Relaxed surfaces of InNHCl (P-3m1)

Miller indices refer to the conventional cell with roughly a = 3.5 Å, c = 10.7 Å. A slab's termination, or an adsorbate's site, needn't be the most stable one. Unless it was free, the lattice is the bulk crystal's, which may come from another functional.

A (0001) slab (2 Cl, 2 H, 2 In and 2 N atoms), relaxed in r2SCAN+rVV10:
8
Lattice="3.5068 0 0 -1.7534 3.037 0 0 0 22.2679" pbc="T T F"
Cl 0 2.025 7.119
In 0 0 8.875
N 1.753 1.012 9.678
H 1.753 1.012 10.699
H 0 2.025 11.569
N 0 2.025 12.59
In 0 0 13.393
Cl 1.753 1.012 15.149

A (0001) slab (2 Cl, 2 H, 2 In and 2 N atoms), relaxed in r2SCAN+rVV10:
8
Lattice="3.5068 0 0 -1.7534 3.037 0 0 0 24.4184" pbc="T T F"
H 0 2.025 7.085
N 0 2.025 8.105
In 0 0 8.905
Cl 1.753 1.012 10.662
Cl 0 2.025 13.756
In 0 0 15.513
N 1.753 1.012 16.313
H 1.753 1.012 17.333

A (0001) slab (4 Cl, 4 H, 4 In and 4 N atoms), relaxed in r2SCAN+rVV10 with the first 10 atoms held:
16
Lattice="3.5068 0 0 -1.7534 3.037 0 0 0 33.1805" pbc="T T F"
H 1.753 1.012 10.717
H 0 2.025 11.551
N 0 2.025 12.568
In 0 0 13.356
Cl 1.753 1.012 15.098
Cl 0 2.025 18.083
In 0 0 19.825
N 1.753 1.012 20.613
H 1.753 1.012 21.629
H 0 2.025 22.464
Cl 0 2.025 7.136
In 0 0 8.892
N 1.753 1.012 9.696
N 0 2.025 23.485
In 0 0 24.288
Cl 1.753 1.012 26.044
